Relaxed surfaces of Bi3TeSe2 (P-3m1)

Miller indices refer to the conventional cell with roughly a = 4.3 Å, c = 24.1 Å. A slab's termination, or an adsorbate's site, needn't be the most stable one. Unless it was free, the lattice is the bulk crystal's, which may come from another functional.

A (0001) slab (6 Bi, 4 Se and 2 Te atoms), relaxed in r2SCAN+rVV10:
12
Lattice="4.2814 0 0 -2.1407 3.7078 0 0 0 35.2749" pbc="T T F"
Te 0 2.472 7.229
Bi 0 0 8.986
Se 2.141 1.236 10.857
Bi 0 2.472 12.696
Se 0 0 14.198
Bi 2.141 1.236 16.778
Bi 0 2.472 18.497
Se 0 0 21.077
Bi 2.141 1.236 22.579
Se 0 2.472 24.418
Bi 0 0 26.288
Te 2.141 1.236 28.046

A (10-11) slab (18 Bi, 12 Se and 6 Te atoms), relaxed in r2SCAN+rVV10:
36
Lattice="4.2814 0 0 2.1407 24.2059 0 0 0 26.5055" pbc="T T F"
Se 4.281 8.666 7.39
Te 2.141 22.199 7.948
Bi 2.141 7.105 8.128
Bi 4.281 20.54 9.016
Se 4.281 4.831 9.245
Bi 2.141 13.377 9.546
Bi 4.281 11.274 10.031
Bi 2.141 2.777 10.169
Se 2.141 18.251 10.205
Se 2.141 7.963 10.758
Te 4.281 0.84 11.02
Bi 4.281 16.428 11.036
Bi 4.281 6.191 11.574
Te 4.281 21.708 11.755
Se 2.141 14.621 11.983
Se 2.141 4.208 12.711
Bi 2.141 19.771 12.682
Bi 4.281 11.99 12.971
Bi 2.141 9.944 13.534
Bi 4.281 2.163 13.824
Se 4.281 17.726 13.794
Se 4.281 7.313 14.523
Te 2.141 0.226 14.75
Bi 2.141 15.743 14.932
Bi 2.141 5.506 15.469
Te 2.141 21.094 15.486
Se 4.281 13.971 15.747
Se 4.281 3.683 16.3
Bi 4.281 19.157 16.337
Bi 2.141 10.66 16.475
Bi 4.281 8.557 16.96
Se 2.141 17.103 17.261
Bi 2.141 1.395 17.489
Bi 4.281 14.829 18.378
Te 2.141 23.941 18.557
Se 2.141 13.268 19.115

A (10-16) slab (24 Bi, 16 Se and 8 Te atoms), relaxed in r2SCAN+rVV10 with the first 16 atoms held:
48
Lattice="4.2814 0 0 0 32.6664 0 0 0 26.8255" pbc="T T F"
Te 0 24.796 11.45
Bi 2.141 8.97 11.923
Bi 0 11.07 12.188
Te 2.141 27.911 12.66
Se 2.141 13.801 13.039
Bi 0 30.046 12.957
Bi 0 15.74 13.155
Se 2.141 32.251 13.32
Se 2.141 17.931 13.505
Bi 0 1.775 13.67
Se 2.141 3.715 13.786
Bi 0 20.136 13.868
Te 2.141 22.271 14.165
Bi 0 6.445 14.638
Bi 2.141 8.545 14.903
Te 0 25.386 15.375
Te 2.141 0.405 7.159
Bi 0 2.554 7.497
Se 2.141 4.691 7.926
Bi 0 7.117 8.333
Se 2.141 8.87 8.488
Bi 0 11.764 9.277
Te 0 30.422 9.841
Bi 2.141 13.746 10.081
Bi 2.141 32.512 10.076
Se 0 2.2 10.314
Se 0 16.375 10.48
Bi 2.141 4.371 10.661
Bi 2.141 18.388 10.726
Se 0 6.317 10.994
Se 0 20.384 10.964
Bi 2.141 22.846 11.256
Bi 2.141 27.336 15.569
Se 0 11.198 15.832
Se 0 29.799 15.861
Bi 2.141 31.794 16.1
Bi 2.141 13.145 16.165
Se 0 1.141 16.346
Se 0 15.316 16.511
Bi 2.141 3.77 16.744
Bi 2.141 17.67 16.749
Te 0 19.761 16.984
Bi 0 5.752 17.549
Se 2.141 8.646 18.337
Bi 0 10.399 18.493
Se 2.141 12.825 18.899
Bi 0 14.962 19.328
Te 2.141 17.111 19.667

A (21-33) slab (48 Bi, 32 Se and 16 Te atoms), relaxed in r2SCAN+rVV10:
96
Lattice="11.3275 0 0 0.8091 24.2869 0 0 0 25.3394" pbc="T T F"
Se 3.205 7.936 7.395
Bi 11.019 10.275 7.558
Te 4.785 21.923 7.658
Bi 10.668 2.51 7.755
Se 8.061 4.644 7.782
Bi 5.521 6.468 7.836
Te 1.787 0.943 7.872
Bi 7.081 20.111 8.026
Se 9.703 18.198 8.086
Bi 0.796 16.13 8.244
Se 10.584 7.659 8.344
Se 3.153 14.659 8.415
Bi 5.99 12.516 8.614
Bi 1.635 6.316 8.823
Bi 8.14 10.317 8.779
Te 12.043 21.682 8.935
Te 9.037 0.667 9.244
Bi 6.702 2.593 9.172
Se 4.19 4.479 9.165
Se 5.806 18.082 9.216
Bi 3.141 20.133 9.18
Bi 8.269 16.311 9.476
Bi 4.17 10.273 9.7
Bi 1.413 11.705 9.657
Se 10.585 14.522 9.708
Bi 8.901 5.878 10.148
Se 6.416 7.561 10.198
Se 11.222 3.958 10.274
Bi 10.567 19.642 10.424
Bi 2.451 1.887 10.514
Te 8.066 21.41 10.516
Se 1.529 17.555 10.649
Te 4.946 0.299 10.696
Bi 3.955 15.598 10.758
Se 6.381 14.096 10.879
Se 2.348 7.203 11.378
Bi 11.327 9.711 11.436
Bi 8.976 11.582 11.371
Se 7.288 3.78 11.572
Bi 4.755 5.726 11.676
Te 3.963 21.104 11.886
Bi 9.879 1.9 11.996
Se 8.823 17.296 11.993
Bi 6.436 19.37 12.007
Te 1.639 24.249 12.066
Se 2.449 13.935 12.402
Bi 11.469 15.644 12.364
Bi 4.84 11.317 12.494
Bi 7.297 9.574 12.846
Se 9.688 6.956 12.938
Bi 0.668 5.247 12.975
Bi 5.701 1.521 13.332
Se 3.313 3.594 13.346
Bi 2.258 18.991 13.344
Te 11.307 20.928 13.273
Te 8.982 24.074 13.453
Bi 7.381 15.165 13.663
Se 4.848 17.11 13.767
Bi 0.81 11.179 13.903
Bi 3.161 9.308 13.968
Se 9.788 13.688 13.961
Se 5.756 6.795 14.46
Bi 8.181 5.292 14.581
Te 7.19 20.591 14.643
Se 10.607 3.336 14.69
Bi 9.686 19.003 14.826
Te 4.879 23.768 14.823
Bi 1.569 1.248 14.915
Se 5.721 13.329 15.142
Se 0.915 16.932 15.065
Bi 3.235 15.013 15.191
Se 1.552 6.368 15.632
Bi 7.967 10.617 15.639
Bi 10.723 9.186 15.683
Bi 3.867 4.58 15.864
Se 6.331 2.809 16.123
Te 3.099 20.224 16.095
Bi 8.995 0.757 16.159
Se 7.947 16.411 16.175
Bi 5.434 18.298 16.167
Te 0.903 23.495 16.405
Bi 10.502 14.575 16.517
Bi 3.996 10.574 16.56
Bi 6.146 8.375 16.725
Se 8.983 6.232 16.925
Se 1.553 13.232 16.996
Bi 11.34 4.76 17.095
Bi 5.055 0.78 17.314
Se 2.434 2.693 17.253
Bi 6.616 14.423 17.503
Te 10.35 19.948 17.467
Se 4.076 16.246 17.558
Bi 1.469 18.38 17.584
Te 8.161 23.255 17.681
Bi 1.117 10.615 17.782
Se 8.932 12.955 17.944

A (21-32) slab (48 Bi, 32 Se and 16 Te atoms), relaxed in r2SCAN+rVV10:
96
Lattice="11.3275 0 0 -3.2364 24.0839 0 0 0 25.4925" pbc="T T F"
Te 0.694 21.94 7.1
Se -0.827 8.028 7.605
Bi 3.014 20.191 7.59
Bi 6.979 10.386 7.65
Se 5.655 18.319 7.774
Bi 8.072 16.263 8.048
Bi 1.484 6.574 8.12
Bi 6.613 2.614 8.248
Se 4.021 4.757 8.164
Se -0.895 14.805 8.284
Te 9.052 1.043 8.445
Te 8 21.853 8.462
Se 6.546 7.814 8.573
Bi 1.951 12.678 8.592
Bi -0.921 20.261 8.765
Bi 4.099 10.486 8.868
Se 1.746 18.234 8.905
Bi 8.92 6.493 9.111
Bi 4.223 16.495 9.264
Se 0.149 4.661 9.555
Se 6.524 14.716 9.569
Bi 2.658 2.782 9.667
Bi 8.701 11.921 9.674
Bi 0.129 10.492 9.791
Te 4.999 0.868 9.866
Bi 6.485 19.903 10.024
Te 3.989 21.67 9.984
Se 2.379 7.798 10.416
Se 8.784 17.801 10.362
Bi 4.864 6.111 10.461
Bi -0.099 15.864 10.578
Se 7.196 4.217 10.711
Se 2.334 14.376 10.776
Bi 9.74 2.137 11.026
Te 0.918 0.575 11.312
Bi 4.933 11.884 11.391
Te -0.077 21.408 11.385
Se 9.644 7.519 11.611
Bi 7.286 10.021 11.551
Bi 2.399 19.699 11.598
Se 4.785 17.622 11.724
Se 3.25 4.1 11.994
Bi 0.715 6.048 11.991
Bi 7.412 15.977 12.186
Se -1.595 14.285 12.307
Bi 5.837 2.247 12.504
Bi 0.795 11.682 12.526
Te 8.121 0.307 12.694
Te 7.252 21.33 12.799
Bi 3.25 9.956 12.967
Bi -1.791 19.391 12.989
Se 5.641 7.353 13.185
Bi 7.961 5.66 13.307
Bi 3.33 15.59 13.502
Se 0.795 17.537 13.499
Se 10.588 4.016 13.768
Bi 1.646 1.938 13.894
Bi 8.087 11.617 13.941
Se 5.729 14.118 13.882
Te 4.123 0.23 14.107
Bi -0.887 9.754 14.101
Te 3.127 21.063 14.181
Bi 5.633 19.501 14.466
Se 1.712 7.262 14.717
Se 8.177 17.42 14.782
Bi 4.144 5.773 14.914
Bi -0.818 15.527 15.031
Se 6.589 3.836 15.13
Se 1.667 13.839 15.077
Bi 8.888 1.735 15.468
Te -3.18 24.052 15.509
Te -0.954 20.77 15.627
Bi 3.916 11.146 15.702
Bi 6.672 9.716 15.819
Bi 1.388 18.856 15.826
Se 8.849 6.921 15.923
Se 3.897 16.976 15.938
Bi -0.177 5.142 16.228
Bi 6.453 15.145 16.382
Se 2.3 3.403 16.588
Bi -0.053 11.151 16.625
Bi 4.967 1.377 16.728
Bi 2.094 8.96 16.901
Se 8.827 13.824 16.92
Te 6.321 20.595 17.048
Te 4.137 23.868 17.031
Se 4.941 6.833 17.208
Bi 8.76 19.023 17.244
Se 0.024 16.881 17.328
Bi 7.301 5.375 17.444
Bi 2.561 15.063 17.372
Se 9.718 3.319 17.718
Bi 8.394 11.251 17.842
Bi 1.032 1.446 17.903
Se 4.872 13.61 17.888
Te 0.115 23.782 18.392

A (10-15) slab (48 Bi, 32 Se and 16 Te atoms), relaxed in r2SCAN+rVV10 with the first 32 atoms held:
96
Lattice="4.2814 0 0 0 60.5267 0 0 0 26.2583" pbc="T T F"
Bi 0 16.284 11.097
Bi 2.141 46.547 11.097
Te 2.141 18.437 11.201
Te 0 48.7 11.201
Te 0 21.648 12.127
Te 2.141 51.911 12.127
Bi 2.141 23.801 12.231
Bi 0 54.064 12.231
Se 0 26.029 12.395
Se 2.141 56.293 12.395
Bi 2.141 28.243 12.547
Se 0 30.185 12.488
Bi 0 58.506 12.547
Se 2.141 60.448 12.488
Bi 0 2.717 13.091
Bi 2.141 32.981 13.091
Bi 2.141 4.833 13.167
Bi 0 35.096 13.167
Bi 2.141 9.571 13.712
Bi 0 39.834 13.712
Se 0 7.628 13.77
Se 2.141 37.892 13.77
Se 0 11.784 13.863
Se 2.141 42.047 13.863
Bi 2.141 14.013 14.027
Bi 0 44.276 14.027
Te 0 16.165 14.132
Te 2.141 46.429 14.132
Te 2.141 19.377 15.057
Te 0 49.64 15.057
Bi 0 21.529 15.162
Bi 2.141 51.793 15.162
Bi 0 7.424 7.371
Bi 2.141 9.555 7.499
Se 0 12.326 7.851
Bi 2.141 14.357 7.984
Se 2.141 42.413 7.957
Se 0 16.36 8.105
Bi 0 44.477 8.082
Se 2.141 46.499 8.12
Te 0 20.832 8.232
Te 2.141 51.034 8.208
Bi 2.141 18.838 8.252
Bi 0 49.04 8.251
Te 2.141 23.99 9.278
Te 0 54.284 9.28
Bi 0 26.146 9.459
Bi 2.141 56.473 9.589
Bi 2.141 0.423 9.702
Bi 0 30.678 9.748
Se 2.141 32.448 9.698
Se 0 58.586 9.685
Se 0 2.182 9.825
Se 2.141 28.262 9.815
Bi 2.141 4.933 10.127
Bi 0 35.384 10.105
Se 2.141 9.878 10.275
Bi 0 7.036 10.352
Bi 0 11.8 10.549
Bi 2.141 37.396 10.612
Bi 2.141 41.962 10.61
Se 0 40.095 10.689
Se 2.141 14.024 10.759
Se 0 44.298 10.834
Se 0 54.042 15.424
Se 2.141 23.79 15.499
Bi 2.141 0.417 15.646
Bi 2.141 56.378 15.648
Se 0 58.245 15.569
Bi 0 26.014 15.709
Bi 0 30.777 15.906
Se 2.141 27.935 15.983
Bi 2.141 32.88 16.131
Bi 0 2.429 16.153
Se 2.141 9.551 16.443
Se 0 35.631 16.433
Bi 0 7.135 16.51
Se 2.141 5.365 16.561
Bi 2.141 37.391 16.557
Se 0 39.754 16.574
Bi 2.141 41.867 16.669
Bi 0 11.667 16.799
Te 2.141 13.823 16.98
Te 0 44.056 16.979
Te 0 16.981 18.026
Bi 2.141 18.975 18.007
Bi 0 49.3 18.007
Te 2.141 47.306 18.051
Se 2.141 51.841 18.138
Se 0 21.453 18.153
Bi 0 53.864 18.176
Bi 2.141 23.456 18.274
Se 2.141 55.927 18.301
Se 0 25.487 18.407
Bi 2.141 28.258 18.76
Bi 0 30.389 18.887

A (20-23) slab (36 Bi, 24 Se and 12 Te atoms), relaxed in r2SCAN+rVV10 with the first 30 atoms held:
72
Lattice="4.2814 0 0 2.1407 49.1166 0 0 0 26.8517" pbc="T T F"
Bi 4.281 36.345 11.213
Bi 4.281 15.899 11.535
Bi 4.281 26.531 11.469
Bi 4.281 5.72 11.706
Bi 2.141 44.205 11.772
Bi 2.141 34.391 12.027
Te 2.141 24.531 12.273
Se 2.141 14.159 12.399
Se 2.141 3.646 12.492
Se 4.281 31.599 12.647
Se 4.281 42.112 12.554
Te 4.281 21.227 12.773
Bi 4.281 11.367 13.019
Bi 4.281 1.553 13.274
Bi 2.141 40.038 13.34
Bi 2.141 29.859 13.511
Bi 2.141 19.227 13.577
Bi 2.141 9.413 13.833
Te 4.281 48.67 14.078
Se 4.281 38.297 14.205
Se 4.281 27.784 14.298
Se 4.281 17.134 14.359
Se 4.281 6.621 14.453
Te 2.141 45.365 14.579
Bi 2.141 35.505 14.824
Bi 2.141 15.059 15.146
Bi 2.141 25.691 15.08
Bi 2.141 4.881 15.317
Bi 4.281 43.366 15.383
Bi 4.281 33.552 15.639
Te 2.141 47.062 7.229
Se 4.281 8.456 7.606
Bi 2.141 37.918 7.883
Bi 4.281 45.304 8.135
Bi 2.141 6.86 8.306
Bi 4.281 35.8 8.284
Te 2.141 21.971 9.033
Se 2.141 42.932 9.084
Se 4.281 4.589 9.173
Se 2.141 32.598 9.518
Bi 4.281 41.079 9.749
Bi 2.141 2.497 9.8
Bi 2.141 13.009 9.842
Bi 4.281 10.854 10.042
Bi 4.281 20.227 9.971
Bi 4.281 30.821 10.015
Te 4.281 0.45 10.412
Se 2.141 39.077 10.359
Se 2.141 28.63 10.824
Se 2.141 7.558 10.994
Se 2.141 17.841 10.968
Te 4.281 46.206 10.969
Se 2.141 41.211 15.825
Se 4.281 2.94 15.885
Se 4.281 13.221 15.855
Te 4.281 23.689 15.879
Se 2.141 30.756 16.193
Te 2.141 20.329 16.443
Bi 2.141 9.926 16.809
Bi 4.281 39.028 16.845
Bi 2.141 0.549 16.882
Bi 4.281 28.906 16.949
Bi 4.281 7.77 17.011
Bi 4.281 18.282 17.052
Se 2.141 37.338 17.416
Se 2.141 16.187 17.679
Se 2.141 27.009 17.681
Te 2.141 47.914 17.807
Bi 4.281 13.916 18.544
Bi 4.281 24.65 18.69
Se 2.141 12.318 19.24
Te 2.141 22.899 19.615

A (10-10) slab (18 Bi, 12 Se and 6 Te atoms), relaxed in r2SCAN+rVV10 with the first 16 atoms held:
36
Lattice="4.2814 0 0 0 23.9203 0 0 0 28.0552" pbc="T T F"
Bi 0 3.318 12.174
Se 0 8.522 12.174
Se 0 15.399 12.174
Bi 0 20.602 12.174
Te 2.141 1.553 13.41
Bi 2.141 7.022 13.41
Bi 2.141 12.819 13.41
Se 2.141 18.74 13.41
Se 0 5.18 14.646
Bi 0 11.101 14.646
Bi 0 16.898 14.646
Te 0 22.368 14.646
Bi 2.141 3.318 15.881
Se 2.141 8.522 15.881
Se 2.141 15.399 15.881
Bi 2.141 20.602 15.881
Te 0 22.423 7.177
Bi 2.141 20.863 8.374
Se 2.141 8.649 8.767
Bi 0 7.212 9.752
Se 0 18.73 9.878
Bi 0 13.707 9.952
Bi 2.141 11.652 10.639
Bi 2.141 17.1 10.946
Te 2.141 22.366 10.925
Se 2.141 5.255 11.242
Se 0 18.665 16.813
Te 0 1.555 17.131
Bi 0 6.821 17.11
Bi 0 12.268 17.416
Bi 2.141 10.213 18.103
Se 2.141 5.191 18.177
Bi 2.141 16.708 18.303
Se 0 15.271 19.289
Bi 0 3.058 19.681
Te 2.141 1.498 20.879

A (10-10) slab (30 Bi, 20 Se and 10 Te atoms), relaxed in r2SCAN+rVV10 with the first 16 atoms held:
60
Lattice="4.2814 0 0 0 23.9203 0 0 0 35.4708" pbc="T T F"
Bi 2.141 3.318 15.881
Se 2.141 8.522 15.881
Se 2.141 15.399 15.881
Bi 2.141 20.602 15.881
Te 0 1.553 17.117
Bi 0 7.022 17.117
Bi 0 12.819 17.117
Se 0 18.74 17.117
Se 2.141 5.18 18.353
Bi 2.141 11.101 18.353
Bi 2.141 16.898 18.353
Te 2.141 22.368 18.353
Bi 0 3.318 19.589
Se 0 8.522 19.589
Se 0 15.399 19.589
Bi 0 20.602 19.589
Te 0 22.422 7.067
Bi 2.141 20.859 8.263
Se 2.141 8.831 8.72
Bi 0 7.381 9.674
Se 0 18.721 9.725
Bi 0 13.757 9.852
Bi 2.141 11.805 10.702
Te 2.141 22.355 10.829
Bi 2.141 17.066 10.887
Se 2.141 5.306 10.988
Bi 0 20.556 11.996
Bi 0 3.513 12.156
Se 0 8.643 12.153
Se 0 15.428 12.15
Bi 2.141 7.034 13.245
Se 2.141 18.599 13.216
Te 2.141 1.664 13.355
Bi 2.141 12.934 13.522
Se 0 5.12 14.47
Bi 0 11.104 14.61
Te 0 22.315 14.607
Bi 0 16.906 14.718
Bi 2.141 7.015 20.753
Te 2.141 1.605 20.864
Bi 2.141 12.816 20.861
Se 2.141 18.8 21.001
Bi 0 10.987 21.948
Te 0 22.256 22.116
Bi 0 16.887 22.226
Se 0 5.321 22.255
Se 2.141 8.492 23.321
Se 2.141 15.277 23.318
Bi 2.141 20.407 23.315
Bi 2.141 3.365 23.475
Se 0 18.615 24.483
Te 0 1.565 24.642
Bi 0 6.854 24.584
Bi 0 12.115 24.769
Bi 2.141 10.164 25.619
Se 2.141 5.199 25.746
Bi 2.141 16.539 25.797
Se 0 15.09 26.751
Bi 0 3.061 27.208
Te 2.141 1.498 28.404

A (01-13) slab (24 Bi, 16 Se and 8 Te atoms), relaxed in r2SCAN+rVV10:
48
Lattice="4.2814 0 0 -2.1407 26.3801 0 0 0 32.2022" pbc="T T F"
Te 0 20.246 7.354
Se 2.141 6.681 7.52
Bi 0 5.725 8.928
Bi 2.141 19.54 9.186
Bi 2.141 13.611 10.485
Te 2.141 22.129 10.644
Se 0 7.854 10.69
Se 2.141 4.266 11.082
Bi 0 11.778 11.451
Se 0 18.476 11.547
Bi 2.141 6.849 12.302
Bi 0 21.189 12.574
Bi 0 3.3 12.925
Bi 0 14.272 13.291
Bi 2.141 17.637 13.379
Se 2.141 9.481 13.755
Te 0 24.129 13.84
Se 0 5.683 14.276
Se 2.141 20.144 14.609
Te 2.141 2.107 14.887
Bi 2.141 12.909 15.037
Se 0 16.892 15.325
Bi 0 8.714 15.463
Bi 2.141 23.346 15.786
Bi 2.141 4.597 16.416
Bi 0 19.229 16.739
Se 0 11.051 16.878
Bi 2.141 15.035 17.165
Te 2.141 25.836 17.315
Se 2.141 7.8 17.594
Se 0 22.26 17.926
Te 0 3.815 18.362
Se 2.141 18.463 18.447
Bi 2.141 10.306 18.823
Bi 0 13.671 18.911
Bi 0 24.643 19.278
Bi 0 6.754 19.629
Bi 2.141 21.095 19.9
Se 0 9.468 20.655
Bi 0 16.166 20.751
Se 2.141 23.677 21.121
Se 0 20.089 21.512
Te 2.141 5.814 21.558
Bi 2.141 14.333 21.717
Bi 2.141 8.404 23.016
Bi 0 22.219 23.274
Se 2.141 21.263 24.682
Te 0 7.697 24.848

A (01-13) slab (36 Bi, 24 Se and 12 Te atoms), relaxed in r2SCAN+rVV10:
72
Lattice="4.2814 0 0 -2.1407 26.3801 0 0 0 38.9263" pbc="T T F"
Te 0 20.833 6.966
Se 2.141 7.657 7.984
Bi 2.141 20.029 8.759
Bi 0 6.527 9.257
Te 2.141 22.558 10.337
Bi 2.141 15.732 10.368
Bi 0 13.648 10.767
Se 0 18.878 11.044
Se 2.141 4.797 11.216
Se 0 8.406 11.276
Bi 0 21.538 12.23
Bi 2.141 7.189 12.727
Bi 2.141 17.784 12.735
Bi 0 3.596 12.946
Te 0 24.424 13.64
Bi 0 14.115 13.719
Se 2.141 20.672 14.301
Se 0 5.809 14.559
Se 2.141 9.517 14.619
Te 2.141 2.157 14.689
Se 0 17.089 14.715
Bi 2.141 12.639 15.212
Bi 2.141 23.45 15.495
Bi 0 19.514 16.1
Bi 0 8.585 16.267
Bi 2.141 4.507 16.52
Bi 2.141 15.205 16.912
Te 2.141 26.106 17.096
Se 0 22.316 17.585
Se 0 10.899 17.816
Se 2.141 18.677 17.882
Se 2.141 7.274 18.041
Te 0 3.421 18.33
Bi 0 14.184 18.763
Bi 0 25.026 18.937
Bi 2.141 21.145 19.346
Bi 2.141 9.925 19.58
Bi 0 6.045 19.989
Bi 0 16.887 20.163
Te 2.141 1.269 20.596
Se 2.141 23.796 20.885
Se 2.141 12.393 21.044
Se 0 20.171 21.11
Se 0 8.754 21.341
Te 2.141 4.964 21.83
Bi 2.141 15.865 22.014
Bi 0 0.183 22.406
Bi 0 22.485 22.659
Bi 0 11.557 22.826
Bi 2.141 7.621 23.431
Bi 2.141 18.432 23.714
Te 0 2.534 24.237
Se 0 13.981 24.212
Se 2.141 21.553 24.307
Se 0 25.261 24.368
Se 2.141 10.398 24.626
Bi 0 16.955 25.207
Te 0 6.646 25.287
Bi 2.141 1.094 25.98
Bi 2.141 13.286 26.191
Bi 2.141 23.881 26.199
Bi 0 9.532 26.697
Se 0 22.664 27.65
Se 2.141 26.273 27.71
Se 0 12.192 27.882
Bi 0 17.423 28.159
Te 2.141 8.512 28.59
Bi 2.141 15.338 28.559
Bi 0 24.543 29.669
Bi 2.141 11.041 30.167
Se 2.141 23.413 30.942
Te 0 10.237 31.961

A (10-12) slab (18 Bi, 12 Se and 6 Te atoms), relaxed in r2SCAN+rVV10 with the first 14 atoms held:
36
Lattice="4.2814 0 0 0 25.0434 0 0 0 25.2899" pbc="T T F"
Te 2.141 19.535 10.772
Bi 0 7.675 10.977
Se 2.141 4.846 11.394
Bi 0 17.482 11.429
Bi 0 3.048 12.13
Se 2.141 15.338 12.058
Bi 0 13.212 12.693
Se 2.141 0.922 12.765
Se 2.141 11.414 13.43
Bi 0 23.821 13.394
Bi 0 8.585 13.847
Te 2.141 21.769 14.052
Te 0 18.437 14.313
Bi 2.141 6.577 14.518
Te 0 20.594 7.111
Bi 2.141 18.775 7.901
Se 0 5.993 8.172
Bi 2.141 4.306 8.695
Se 0 16.359 8.738
Bi 2.141 14.404 9.301
Se 0 2.06 9.585
Se 0 12.522 9.935
Bi 2.141 24.929 9.981
Te 0 22.865 10.471
Bi 2.141 9.741 10.608
Bi 2.141 16.351 14.882
Se 0 3.796 15.208
Se 0 14.246 15.438
Bi 2.141 1.78 15.685
Se 0 24.894 16.134
Bi 2.141 11.996 16.152
Se 0 10.234 16.563
Bi 2.141 22.465 16.941
Bi 2.141 6.932 17.476
Bi 0 4.793 17.75
Te 0 20.641 17.71

A (11-25) slab (36 Bi, 24 Se and 12 Te atoms), relaxed in r2SCAN+rVV10 with the first 26 atoms held:
72
Lattice="7.4156 0 0 3.7078 26.2058 0 0 0 25.9183" pbc="T T F"
Se 4.944 1.231 10.872
Se 7.416 12.307 11.138
Bi 1.236 7.51 11.337
Bi 3.708 17.931 11.309
Te 9.887 23.251 11.345
Bi 2.472 2.912 11.625
Bi 4.944 13.676 11.75
Bi 6.18 9.078 12.038
Te 8.651 19.542 12.03
Bi 7.416 24.863 12.066
Se 7.416 4.281 12.237
Se 2.472 15.357 12.503
Se 1.236 0.357 12.826
Se 3.708 11.433 13.092
Bi 4.944 6.635 13.291
Bi 7.416 17.057 13.263
Te 6.18 22.377 13.299
Bi 6.18 2.038 13.579
Bi 8.651 12.801 13.704
Bi 2.472 8.204 13.992
Te 4.944 18.668 13.984
Bi 3.708 23.988 14.02
Se 3.708 3.407 14.191
Se 6.18 14.483 14.457
Se 8.651 25.688 14.78
Se 7.416 10.558 15.046
Bi 2.923 8.472 7.32
Te 9.993 25.321 7.38
Se 7.34 13.706 7.452
Bi 3.632 19.63 7.596
Te 8.71 21.231 7.941
Bi 2.632 5.463 7.984
Bi 7.82 10.109 7.96
Bi 5.196 15.206 7.953
Se 7.412 5.929 8.347
Bi 3.977 0.464 8.358
Se 2.545 17.293 8.556
Se 1.263 2.215 9.034
Se 3.769 13.184 9.121
Bi 5.665 8.192 9.157
Te 6.277 24.248 9.285
Bi 7.542 18.941 9.354
Bi 6.454 3.714 9.706
Bi 8.655 14.493 9.762
Bi 2.568 9.92 10.071
Te 4.968 20.483 10.067
Bi 3.787 25.756 10.063
Se 6.163 16.169 10.39
Se 3.725 5.313 10.454
Bi 3.62 16.306 15.309
Te 9.868 21.522 15.257
Bi 2.39 1.321 15.568
Bi 1.318 5.908 15.599
Bi 4.845 11.932 15.765
Te 8.555 17.782 15.937
Se 7.395 2.696 15.951
Bi 5.748 7.504 16.16
Bi 7.339 23.033 16.207
Se 2.426 13.396 16.476
Se 4.808 24.681 16.77
Se 3.807 9.499 16.934
Bi 7.066 15.172 17.088
Bi 3.768 5.415 17.33
Bi 5.702 0.149 17.4
Te 6.167 20.67 17.358
Bi 8.436 11.251 17.459
Bi 3.765 22.399 17.757
Se 3.575 1.795 17.935
Bi 1.919 7.673 18.031
Te 4.777 16.688 17.952
Se 6.232 12.655 18.256
Se 8.582 24.081 18.539
